Relaxed structures from a DFT study of interstitial H in amorphous InGaZnO4 of low density (4.75 g/cm³)

They can include metastable forms and reference structures, such as a clean host or a free molecule. Learned potentials proposed many of the starting structures, and made any amorphous part.

A periodic cell (Ga24HIn24O96Zn24, charge -1), relaxed in r2SCAN:
169
Lattice="13.9184 0 0 0 13.9184 0 0 0 13.9184" pbc="T T T"
O 6.379 2.192 0.075
O 1.5 6.215 0.296
In 0.125 4.448 0.429
Ga 10.341 10.748 0.424
O 12.242 11.482 0.421
O 9.806 12.57 0.511
O 5.815 11.836 0.598
O 0.67 0.26 0.651
O 13.261 8.661 0.679
In 0.371 10.463 0.761
In 6.07 0.141 0.946
O 11.551 0.717 0.946
O 9.052 2.646 0.929
O 6.616 5.097 1.158
O 10.486 7.127 1.284
O 12.928 2.949 1.445
In 7.06 10.435 1.372
Ga 13.259 1.145 1.57
Zn 7.37 3.322 1.605
O 4.609 7.761 1.694
In 0.549 7.342 1.846
O 7.419 8.488 1.811
In 10.857 2.84 1.851
O 2.49 12.347 1.919
Zn 9.782 13.903 1.941
O 13.354 5.632 1.956
O 1.895 9.08 2.124
O 7.8 0.317 2.174
O 10.348 10.073 2.167
Zn 11.602 5.946 2.446
Zn 12.02 11.417 2.4
In 6.372 6.7 2.466
In 9.327 8.073 2.705
O 13.879 11.091 2.702
Ga 3.579 8.751 2.823
O 7.832 11.509 3.028
Ga 3.934 12.183 3.031
O 5.335 13.329 2.966
O 10.624 4.416 3.171
O 10.736 12.517 3.228
O 13.528 0.571 3.275
O 4.568 10.396 3.3
O 10.449 1.31 3.369
O 7.471 3.238 3.518
O 8.236 6.378 3.465
In 0.906 12.87 3.459
Ga 7.111 13.146 3.506
Zn 0.761 9.632 3.748
Ga 9.524 11.078 3.722
O 13.837 7.947 3.797
O 5.451 5.674 4.058
O 10.858 6.95 4.061
Ga 9.643 5.494 4.279
O 9.092 9.315 4.331
In 8.699 1.865 4.419
O 3.478 8.035 4.51
O 2.785 12.653 4.489
In 11.837 13.85 4.478
Zn 12.185 8.105 4.702
O 7.63 0.123 4.991
Ga 5.311 10.006 5.004
O 13.44 12.549 5.03
In 6.869 4.491 5.079
O 6.304 8.446 5.205
O 1.322 10.254 5.484
O 9.835 11.503 5.5
O 6.843 10.907 5.638
In 4.984 6.832 5.716
Ga 7.906 9.285 5.703
H 9.759 2.354 5.815
O 8.899 4.916 5.827
O 12.104 9.556 5.896
Ga 2.649 11.553 5.918
O 3.995 10.329 6.206
Zn 13.405 11.033 6.157
O 11.034 0.173 6.333
O 7.163 2.647 6.258
In 2.513 8.663 6.298
Ga 10.569 10.213 6.599
In 6.707 0.713 6.83
O 6.243 5.574 6.777
Zn 9.675 12.865 6.868
O 5.293 12.984 6.942
O 9.07 9.196 7.121
Ga 6.709 11.806 7.246
In 8.85 3.437 7.295
O 3.725 7.313 7.252
O 2.301 12.127 7.606
O 7.964 13.101 7.635
Zn 11.284 1.11 7.909
O 13.611 11.197 8.036
O 10.559 11.364 8.121
Zn 3.848 13.095 8.103
O 1.916 9.083 8.251
O 10.235 2.525 8.451
O 6.943 10.524 8.54
Zn 6.483 5.438 8.63
Ga 1.356 10.785 8.613
O 6.014 1.243 8.7
Zn 8.902 10.302 8.777
Zn 3.591 8.247 8.994
Zn 12.267 12.157 9.012
O 7.781 3.781 9.108
O 12.276 0.208 9.242
O 5.139 4.204 9.409
Ga 6.277 2.805 9.607
O 3.617 13.869 9.793
O 4.267 9.858 9.942
O 7.206 6.562 10.107
Ga 5.947 10.509 10.081
Zn 5.653 0.04 10.163
O 4.427 6.987 10.212
O 0.596 2.096 10.257
Zn 9.824 2.943 10.272
Zn 2.391 1.325 10.368
O 1.722 11.054 10.396
Ga 12.774 1.415 10.521
O 9.502 9.893 10.524
O 9.966 4.961 10.575
O 12.526 11.198 10.735
O 6.111 12.209 10.765
O 11.797 2.915 10.875
In 3.967 5.005 10.857
O 1.996 5.622 10.94
Zn 2.704 12.597 10.955
Ga 5.919 7.531 11.07
O 5.949 1.796 11.244
O 3.13 2.912 11.194
Ga 8.416 5.679 11.151
O 6.649 9.227 11.286
Ga 10.872 10.837 11.282
In 1.118 3.783 11.371
Zn 3.202 10.005 11.597
Zn 0.224 10.624 11.568
In 11.722 4.862 11.675
O 8.959 2.055 11.804
O 10.261 12.479 11.839
O 13.887 8.658 11.88
O 2.009 0.202 12.063
In 8.575 9.018 12.147
O 12.957 0.524 12.161
O 7.596 4.509 12.334
O 13.658 5.094 12.313
In 1.298 7.064 12.299
O 11.573 6.936 12.43
O 3.734 11.756 12.414
Ga 7.361 1.565 12.478
O 8.767 7.011 12.523
O 2.895 8.425 12.618
Zn 5.614 12.164 12.632
In 4.425 2.312 12.82
O 4.638 4.402 12.793
O 5.727 6.96 12.835
O 10.9 9.644 12.849
Ga 0.631 1.075 12.92
Zn 8.623 12.539 12.881
O 7.131 13.685 12.932
Ga 12.402 8.449 12.959
Zn 9.164 3.48 13.139
O 1.145 11.427 13.139
O 1.056 2.843 13.271
Ga 6.205 5.215 13.326
In 11.62 13.273 13.288
O 10.647 4.647 13.525
Ga 10.2 6.449 13.581
O 8.464 10.479 13.63
Zn 4.169 7.697 13.775
In 2.583 12.945 13.835
O 4.183 0.515 13.909

A periodic cell (Ga24HIn24O96Zn24, charge -1), relaxed in HSE06:
169
Lattice="13.9184 0 0 0 13.9184 0 0 0 13.9184" pbc="T T T"
O 6.391 2.18 0.057
O 1.465 6.214 0.289
In 0.088 4.453 0.422
Ga 10.36 10.746 0.421
O 12.248 11.497 0.435
O 9.818 12.56 0.515
O 5.863 11.822 0.58
O 0.66 0.28 0.657
O 13.281 8.672 0.664
In 0.351 10.481 0.761
In 6.072 0.129 0.915
O 11.556 0.71 0.965
O 9.071 2.691 0.953
O 6.593 5.096 1.163
O 10.474 7.117 1.293
In 7.104 10.44 1.367
O 12.907 2.953 1.465
Ga 13.258 1.156 1.587
Zn 7.37 3.329 1.617
O 4.617 7.757 1.714
In 0.535 7.341 1.837
O 7.415 8.496 1.822
In 10.853 2.834 1.902
O 13.338 5.641 1.942
O 2.485 12.374 1.917
Zn 9.782 13.891 1.95
O 7.788 0.302 2.137
O 1.899 9.052 2.134
O 10.347 10.08 2.167
Zn 12.018 11.413 2.413
Zn 11.591 5.943 2.47
In 6.375 6.693 2.47
In 9.319 8.069 2.703
O 13.888 11.092 2.701
Ga 3.578 8.737 2.837
O 5.325 13.317 2.935
O 7.834 11.521 3.027
Ga 3.92 12.184 3.031
O 10.625 4.412 3.207
O 10.739 12.514 3.248
O 13.528 0.569 3.288
O 4.539 10.397 3.32
O 10.432 1.303 3.385
O 8.24 6.379 3.446
O 7.457 3.226 3.536
In 0.897 12.87 3.466
Ga 7.097 13.159 3.48
Zn 0.761 9.614 3.737
Ga 9.517 11.075 3.724
O 13.824 7.934 3.784
O 5.464 5.676 4.068
O 10.843 6.948 4.083
Ga 9.628 5.498 4.29
O 9.067 9.314 4.316
In 8.69 1.868 4.433
O 3.48 8.026 4.523
O 2.767 12.645 4.486
In 11.838 13.847 4.485
Zn 12.197 8.07 4.734
O 7.589 0.149 4.961
Ga 5.302 9.997 5.011
O 13.429 12.534 5.02
In 6.842 4.467 5.093
O 6.294 8.444 5.232
O 1.324 10.232 5.478
O 9.835 11.478 5.501
O 6.831 10.894 5.646
In 4.984 6.824 5.72
Ga 7.901 9.284 5.703
H 9.749 2.348 5.814
O 8.87 4.907 5.824
O 12.101 9.536 5.915
Ga 2.637 11.536 5.907
O 3.984 10.323 6.203
Zn 13.407 11.016 6.158
O 11.04 0.183 6.33
O 7.15 2.642 6.274
In 2.522 8.658 6.303
Ga 10.567 10.196 6.604
In 6.697 0.71 6.819
O 6.218 5.554 6.777
Zn 9.697 12.849 6.867
O 5.295 12.99 6.951
O 9.068 9.184 7.116
O 3.717 7.299 7.242
Ga 6.713 11.815 7.239
In 8.835 3.441 7.292
O 2.299 12.121 7.588
O 7.966 13.114 7.595
Zn 11.31 1.144 7.894
O 13.627 11.208 8.033
O 10.562 11.358 8.113
Zn 3.818 13.129 8.076
O 1.919 9.08 8.242
O 10.237 2.55 8.423
O 6.956 10.548 8.543
Zn 6.469 5.422 8.637
Ga 1.365 10.78 8.607
O 5.999 1.233 8.685
Zn 8.913 10.288 8.778
Zn 3.591 8.219 8.994
Zn 12.286 12.168 9.012
O 7.763 3.763 9.091
O 12.289 0.232 9.234
O 5.119 4.184 9.409
Ga 6.262 2.791 9.585
O 3.593 13.874 9.782
O 4.284 9.818 9.954
O 7.209 6.554 10.107
Ga 5.948 10.499 10.07
Zn 5.631 0.039 10.155
O 4.435 6.958 10.219
O 0.591 2.118 10.273
Zn 9.827 2.962 10.255
Zn 2.385 1.338 10.383
O 1.737 11.051 10.387
Ga 12.771 1.43 10.526
O 9.516 9.911 10.534
O 9.971 4.987 10.551
O 12.535 11.193 10.724
O 6.076 12.198 10.754
O 11.791 2.929 10.857
In 3.964 4.987 10.859
O 2.003 5.613 10.971
Zn 2.698 12.604 10.964
Ga 5.924 7.523 11.066
O 5.95 1.794 11.231
O 3.124 2.911 11.232
Ga 8.434 5.702 11.157
O 6.664 9.217 11.267
Ga 10.89 10.845 11.293
In 1.116 3.787 11.394
Zn 3.212 10.007 11.601
Zn 0.238 10.623 11.556
In 11.718 4.874 11.651
O 8.953 2.075 11.799
O 0 8.648 11.876
O 10.293 12.485 11.858
O 1.986 0.199 12.073
In 8.577 9.03 12.13
O 12.941 0.546 12.171
O 13.639 5.073 12.307
In 1.329 7.073 12.308
O 7.624 4.545 12.351
O 11.593 6.95 12.427
O 3.72 11.763 12.428
Ga 7.364 1.56 12.458
O 8.8 7.043 12.508
O 2.922 8.419 12.625
Zn 5.604 12.151 12.625
In 4.452 2.317 12.823
O 4.667 4.398 12.776
O 5.746 6.966 12.834
O 10.94 9.661 12.848
Ga 0.618 1.085 12.927
Ga 12.428 8.454 12.943
Zn 8.643 12.547 12.887
O 7.142 13.682 12.907
Zn 9.18 3.484 13.146
O 1.138 11.428 13.15
O 1.025 2.851 13.284
Ga 6.218 5.222 13.326
In 11.629 13.283 13.309
O 10.651 4.673 13.486
Ga 10.222 6.469 13.573
O 8.491 10.464 13.624
Zn 4.204 7.707 13.787
In 2.572 12.957 13.836
O 4.19 0.519 13.893

A periodic cell (Ga24HIn24O96Zn24, charge -1), relaxed in r2SCAN:
169
Lattice="13.9184 0 0 0 13.9184 0 0 0 13.9184" pbc="T T T"
O 4.105 0.505 0.064
O 6.295 2.163 0.186
O 1.581 6.205 0.212
In 0.189 4.429 0.392
Ga 10.319 10.802 0.359
O 12.212 11.547 0.396
O 9.777 12.634 0.46
O 0.624 0.213 0.626
O 13.262 8.623 0.641
O 5.72 11.837 0.636
In 0.26 10.486 0.738
In 5.995 0.11 1.017
O 11.519 0.766 0.973
O 9.018 2.597 1.041
O 10.437 7.329 1.022
O 6.602 5.038 1.21
In 7.059 10.502 1.344
O 12.996 2.938 1.409
Ga 13.271 1.137 1.573
Zn 7.304 3.23 1.71
O 4.588 7.7 1.71
In 10.905 2.85 1.786
In 0.669 7.357 1.78
O 7.374 8.552 1.767
Zn 9.695 0.093 1.9
O 13.442 5.667 1.884
O 2.464 12.359 1.949
Zn 11.685 6.215 2.045
O 1.946 9.103 2.106
O 10.35 10.18 2.122
O 7.754 0.314 2.202
In 6.382 6.703 2.445
Zn 11.991 11.569 2.368
In 9.331 8.226 2.561
O 10.72 4.648 2.68
O 13.829 11.101 2.706
Ga 3.615 8.755 2.829
O 7.823 11.551 3.033
Ga 3.915 12.191 3.048
O 5.326 13.33 3.046
O 10.682 12.67 3.162
O 13.498 0.557 3.281
O 8.283 6.518 3.332
O 4.57 10.405 3.304
O 10.471 1.496 3.48
In 0.872 12.862 3.501
O 7.361 3.051 3.615
Ga 7.114 13.185 3.587
O 0.011 7.936 3.74
Zn 0.806 9.643 3.712
Ga 9.536 11.157 3.677
Ga 9.762 5.613 3.834
O 10.924 7.096 3.776
O 5.614 5.628 4.102
O 9.127 9.384 4.28
O 3.559 8.015 4.512
O 2.76 12.666 4.509
In 11.782 13.91 4.514
In 8.778 1.875 4.596
Zn 12.256 8.13 4.587
Ga 5.355 10.018 4.985
O 7.736 0.077 5.087
O 13.358 12.574 5.071
In 6.98 4.355 5.161
O 9.221 4.524 5.188
O 6.361 8.464 5.177
O 10.06 11.55 5.415
O 1.368 10.245 5.461
O 6.877 10.935 5.628
In 5.117 6.808 5.709
Ga 7.952 9.322 5.654
O 12.167 9.496 5.876
Ga 2.674 11.549 5.926
H 9.572 4.702 6.099
Zn 13.444 10.992 6.13
O 10.68 0.525 6.205
O 4.051 10.355 6.199
In 2.616 8.649 6.285
O 7.753 2.596 6.382
Ga 10.644 10.207 6.55
O 6.425 5.535 6.772
Zn 9.681 12.852 6.766
O 5.418 13.085 7.012
In 7.023 0.754 7.053
O 9.113 9.26 7.071
O 3.891 7.334 7.252
Ga 6.708 11.793 7.261
O 2.361 12.117 7.621
O 8.062 12.965 7.728
Zn 10.998 0.948 8.036
In 9.186 3.776 8.033
O 13.679 11.144 8.008
O 10.63 11.387 8.049
Zn 3.912 13.106 8.082
O 1.988 9.051 8.222
O 6.943 10.48 8.529
Zn 6.352 5.425 8.648
Ga 1.421 10.75 8.602
Zn 8.928 10.377 8.732
O 6.078 1.294 8.794
O 9.582 1.858 8.818
Zn 3.664 8.242 9.002
Zn 12.326 12.099 8.97
O 12.325 0.163 9.125
O 4.98 4.164 9.346
O 7.624 3.926 9.558
Ga 6.16 2.829 9.773
O 3.659 13.843 9.795
O 4.282 9.873 9.936
O 7.131 6.527 10.093
Ga 5.979 10.484 10.091
Zn 5.683 0.019 10.197
O 0.641 2.048 10.198
O 4.4 6.988 10.286
Zn 2.442 1.301 10.361
Ga 12.851 1.328 10.432
O 1.735 11.022 10.391
O 9.489 9.941 10.491
Zn 9.897 2.527 10.572
O 9.921 4.693 10.569
O 12.536 11.193 10.708
O 11.847 2.816 10.793
O 6.154 12.183 10.785
In 3.928 5.002 10.884
O 1.947 5.597 10.896
Zn 2.716 12.574 10.938
Ga 8.253 5.343 10.957
Ga 5.931 7.495 11.131
O 3.121 2.899 11.204
In 1.098 3.743 11.332
O 6.641 9.204 11.312
Ga 10.874 10.856 11.255
O 5.877 1.773 11.357
Zn 0.225 10.594 11.546
In 11.686 4.788 11.633
Zn 3.227 9.99 11.595
O 13.861 8.633 11.846
O 10.26 12.506 11.798
O 2.012 0.169 12.052
O 12.963 0.505 12.12
O 8.974 1.893 12.117
In 8.597 8.973 12.1
In 1.305 7.075 12.234
O 13.616 5.005 12.291
O 8.691 6.934 12.346
O 11.546 6.907 12.308
O 7.542 4.416 12.411
O 3.729 11.746 12.412
Ga 7.282 1.547 12.607
O 2.888 8.424 12.614
Zn 5.599 12.162 12.647
O 4.597 4.381 12.822
O 10.914 9.66 12.812
Zn 8.602 12.581 12.811
Ga 0.635 1.045 12.905
In 4.328 2.296 12.898
O 5.699 6.916 12.887
Ga 12.367 8.398 12.924
O 7.055 13.649 12.988
O 1.132 11.391 13.135
O 1.111 2.804 13.247
Zn 9.086 3.496 13.281
In 11.568 13.347 13.267
Ga 6.17 5.174 13.383
Ga 10.105 6.443 13.406
O 10.612 4.649 13.488
O 8.467 10.489 13.581
Zn 4.115 7.641 13.79
In 2.559 12.899 13.842

A periodic cell (Ga24HIn24O96Zn24, charge -1), relaxed in HSE06:
169
Lattice="13.9184 0 0 0 13.9184 0 0 0 13.9184" pbc="T T T"
O 4.14 0.52 0.053
O 6.308 2.145 0.21
O 1.448 6.215 0.17
In 0.075 4.428 0.358
Ga 10.357 10.765 0.361
O 12.233 11.536 0.411
O 9.792 12.581 0.499
O 13.29 8.661 0.611
O 5.761 11.827 0.638
O 0.615 0.248 0.661
In 0.307 10.49 0.728
O 11.505 0.719 1.024
In 6.007 0.108 1.057
O 9.01 2.741 1.071
O 6.478 5.093 1.133
O 10.517 7.222 1.051
In 7.08 10.46 1.294
O 12.893 2.938 1.414
Ga 13.244 1.157 1.592
Zn 7.258 3.38 1.634
O 4.61 7.734 1.712
O 7.385 8.531 1.716
In 0.59 7.338 1.763
In 10.844 2.816 1.924
O 13.402 5.631 1.889
O 2.466 12.371 1.922
Zn 9.74 13.879 1.974
O 1.93 9.053 2.099
O 10.37 10.117 2.113
Zn 11.629 6.057 2.201
O 7.763 0.319 2.332
In 6.38 6.696 2.434
Zn 12.014 11.481 2.385
In 9.344 8.16 2.496
O 13.873 11.09 2.683
Ga 3.59 8.727 2.836
O 8.342 6.397 3.046
O 7.852 11.493 2.97
Ga 3.889 12.154 3.039
O 5.317 13.273 3.026
O 10.768 4.499 3.062
O 10.719 12.561 3.225
O 13.495 0.573 3.298
O 4.529 10.383 3.331
O 10.36 1.383 3.49
O 7.318 3.214 3.522
In 0.866 12.867 3.472
Ga 7.072 13.03 3.606
O 13.892 7.914 3.721
Zn 0.793 9.607 3.695
Ga 9.533 11.055 3.677
O 10.879 7.074 3.818
Ga 9.686 5.617 3.962
O 5.64 5.671 4.104
O 9.043 9.294 4.225
In 8.457 1.703 4.261
O 3.519 8.004 4.518
O 2.736 12.649 4.484
In 11.807 13.876 4.506
Zn 12.243 8.066 4.619
Ga 5.318 9.988 5.013
O 13.377 12.524 5.02
O 7.672 13.858 5.087
In 6.909 4.319 5.221
O 6.32 8.448 5.246
O 1.349 10.217 5.446
O 9.947 11.418 5.437
O 8.859 5.22 5.511
O 6.846 10.925 5.611
In 5.055 6.784 5.713
Ga 7.932 9.301 5.651
O 12.155 9.459 5.888
Ga 2.63 11.536 5.901
O 7.675 2.51 6.108
Zn 13.426 10.967 6.122
O 4.007 10.356 6.198
O 10.871 0.346 6.263
H 9.379 4.894 6.276
In 2.578 8.651 6.286
Ga 10.626 10.128 6.573
O 6.157 5.399 6.805
Zn 9.745 12.787 6.769
In 7.115 0.797 7.062
O 9.084 9.195 7.073
O 5.462 13.143 7.077
O 3.82 7.333 7.235
Ga 6.748 11.843 7.224
O 2.345 12.143 7.583
O 8.114 12.989 7.703
Zn 11.089 0.997 8
O 13.686 11.172 7.99
O 10.64 11.318 8.049
Zn 3.884 13.14 8.033
O 1.97 9.084 8.218
In 9.629 4.021 8.322
O 6.956 10.539 8.512
Ga 1.421 10.783 8.591
O 9.635 1.892 8.749
Zn 6.394 5.41 8.654
Zn 8.925 10.339 8.727
O 6.234 1.338 8.825
Zn 3.646 8.254 8.979
Zn 12.328 12.1 8.961
O 12.332 0.163 9.172
O 5.061 4.139 9.423
O 7.74 3.997 9.558
Ga 6.308 2.866 9.807
O 3.653 13.894 9.757
O 4.305 9.875 9.923
Zn 5.683 0.057 10.146
O 7.145 6.583 10.061
Ga 5.984 10.532 10.062
O 0.616 2.09 10.233
O 4.384 6.991 10.259
Zn 2.423 1.332 10.358
O 10.012 5.028 10.355
O 1.757 11.077 10.372
Ga 12.849 1.335 10.469
O 9.495 9.985 10.505
Zn 9.864 2.048 10.58
O 12.54 11.206 10.705
O 11.697 2.738 10.755
O 6.13 12.222 10.779
In 3.934 5.004 10.858
Ga 8.318 5.443 10.928
Zn 2.739 12.627 10.932
O 1.962 5.608 10.963
Ga 5.919 7.542 11.057
O 3.117 2.902 11.234
O 6.649 9.239 11.268
Ga 10.888 10.879 11.271
O 5.928 1.785 11.373
In 1.13 3.752 11.39
In 11.646 4.753 11.527
Zn 0.249 10.645 11.53
Zn 3.251 10.039 11.573
O 0.017 8.675 11.838
O 10.293 12.534 11.84
O 2.002 0.199 12.067
In 8.587 8.987 12.059
O 12.956 0.546 12.173
O 8.967 1.86 12.186
O 13.53 4.862 12.244
In 1.388 7.15 12.24
O 11.638 6.923 12.289
O 8.761 6.984 12.335
O 7.607 4.487 12.37
O 3.733 11.789 12.41
Ga 7.273 1.506 12.649
O 2.957 8.477 12.624
Zn 5.601 12.194 12.652
O 4.648 4.387 12.76
O 5.732 6.969 12.817
O 10.959 9.673 12.803
Ga 0.639 1.073 12.941
In 4.367 2.317 12.891
Ga 12.427 8.421 12.886
Zn 8.628 12.544 12.854
O 1.14 11.432 13.139
O 7.086 13.627 13.051
O 1.109 2.823 13.306
Zn 9.105 3.522 13.266
Ga 6.197 5.234 13.291
In 11.601 13.331 13.32
O 10.615 4.673 13.374
Ga 10.199 6.481 13.366
O 8.496 10.471 13.556
Zn 4.223 7.731 13.783
In 2.571 12.931 13.833

A periodic cell (Ga24HIn24O96Zn24, charge -1), relaxed in r2SCAN:
169
Lattice="13.9184 0 0 0 13.9184 0 0 0 13.9184" pbc="T T T"
O 6.373 2.156 0.005
O 1.434 6.2 0.313
In 0.051 4.436 0.434
Ga 10.352 10.743 0.398
O 12.251 11.497 0.41
O 5.857 11.814 0.532
O 9.797 12.559 0.474
O 0.605 0.26 0.656
O 13.265 8.691 0.664
In 0.406 10.478 0.797
In 6.072 0.117 0.909
O 11.484 0.732 0.954
O 9.016 2.664 0.97
O 6.57 5.108 1.151
O 10.526 7.094 1.341
In 7.051 10.361 1.29
O 12.87 2.946 1.501
Zn 7.268 3.316 1.504
Ga 13.197 1.137 1.582
O 4.612 7.749 1.699
In 0.47 7.328 1.848
O 7.428 8.442 1.784
In 10.801 2.867 1.935
O 2.421 12.323 1.892
Zn 9.776 13.887 1.909
O 13.264 5.62 1.952
O 1.865 9.06 2.131
O 10.366 10.074 2.142
O 7.785 0.252 2.206
Zn 12.012 11.407 2.38
In 6.372 6.659 2.527
Zn 11.543 5.876 2.583
In 9.333 8.066 2.708
O 13.856 11.07 2.744
Ga 3.56 8.731 2.804
O 5.285 13.272 2.886
O 7.826 11.412 2.963
Ga 3.864 12.152 3
O 10.719 12.54 3.169
O 13.432 0.533 3.286
O 10.472 4.392 3.301
O 4.534 10.389 3.265
O 10.324 1.343 3.435
O 7.03 2.996 3.355
O 8.223 6.44 3.5
In 0.836 12.859 3.507
Ga 7.027 12.983 3.461
Ga 9.532 11.079 3.685
O 13.808 7.917 3.805
Zn 0.746 9.593 3.774
O 5.364 5.592 4.046
In 8.395 1.698 4.118
O 10.822 6.936 4.114
O 9.149 9.332 4.333
Ga 9.517 5.529 4.42
O 3.565 8.056 4.506
O 2.737 12.619 4.474
In 11.747 13.823 4.514
In 5.518 3.522 4.741
Zn 12.159 8.071 4.732
Ga 5.294 9.937 4.947
O 7.546 13.848 4.946
O 6.348 8.412 5.106
O 13.373 12.552 5.094
O 9.935 11.556 5.442
O 1.343 10.205 5.498
O 6.824 10.87 5.594
In 5.147 6.748 5.699
Ga 7.916 9.276 5.662
O 12.121 9.535 5.91
Ga 2.663 11.512 5.909
O 7.81 2.355 6.083
O 9.113 5.212 6.139
O 4.032 10.316 6.196
Zn 13.429 10.99 6.172
O 10.813 0.384 6.263
In 2.606 8.611 6.285
H 7.562 5.851 6.568
Ga 10.584 10.233 6.562
In 6.804 0.675 6.8
Zn 9.663 12.874 6.843
O 5.305 12.982 6.938
O 6.663 5.974 6.969
O 9.072 9.252 7.089
O 3.881 7.272 7.217
Ga 6.677 11.761 7.207
In 8.874 3.606 7.325
O 2.32 12.087 7.597
O 7.962 13.017 7.646
Zn 11.256 1.107 7.921
O 13.65 11.141 8.052
O 10.591 11.401 8.08
Zn 3.841 13.111 8.062
O 1.994 9.028 8.229
O 10.237 2.572 8.404
O 6.933 10.486 8.513
O 6.014 1.284 8.607
Ga 1.403 10.726 8.603
Zn 8.906 10.347 8.743
Zn 6.525 5.522 8.808
Zn 3.676 8.211 8.966
Zn 12.307 12.14 8.993
O 7.756 3.804 9.105
O 12.288 0.208 9.205
O 5.134 4.242 9.355
Ga 6.253 2.82 9.557
O 3.6 13.881 9.76
O 4.298 9.806 9.959
Zn 5.647 0.054 10.066
Ga 5.958 10.512 10.061
Zn 9.825 2.954 10.242
O 7.286 6.65 10.216
O 4.513 6.952 10.179
O 0.588 2.101 10.254
Zn 2.37 1.318 10.356
O 1.751 11.022 10.388
Ga 12.769 1.414 10.503
O 9.527 9.909 10.481
O 9.966 4.972 10.571
O 12.551 11.217 10.729
O 6.087 12.232 10.701
O 11.785 2.911 10.849
In 3.969 5.003 10.845
Zn 2.713 12.593 10.928
O 2.006 5.619 10.954
Ga 5.929 7.586 11.11
O 5.947 1.792 11.176
O 3.129 2.904 11.181
Ga 8.465 5.712 11.239
O 6.667 9.279 11.317
Ga 10.89 10.855 11.254
In 1.12 3.779 11.383
Zn 3.204 9.989 11.593
Zn 0.24 10.617 11.564
In 11.719 4.858 11.663
O 8.965 2.069 11.785
O 10.264 12.491 11.808
O 13.898 8.649 11.855
O 1.982 0.19 12.056
O 12.933 0.53 12.147
In 8.623 9.007 12.103
O 13.651 5.082 12.301
In 1.289 7.054 12.315
Ga 7.361 1.545 12.408
O 7.609 4.521 12.364
O 3.736 11.754 12.388
O 11.601 6.929 12.456
O 8.815 7.026 12.595
O 2.904 8.399 12.606
Zn 5.619 12.164 12.576
In 4.433 2.299 12.787
O 4.659 4.394 12.761
O 10.921 9.653 12.814
Zn 8.618 12.506 12.846
Ga 0.605 1.066 12.925
O 5.721 6.988 12.85
Ga 12.418 8.463 12.944
O 7.14 13.675 12.891
O 1.154 11.405 13.138
Zn 9.172 3.455 13.158
O 1.012 2.837 13.28
Ga 6.2 5.245 13.318
In 11.605 13.281 13.283
O 10.658 4.628 13.522
Ga 10.254 6.44 13.635
O 8.491 10.462 13.59
Zn 4.165 7.709 13.796
In 2.577 12.934 13.812
O 4.179 0.502 13.882
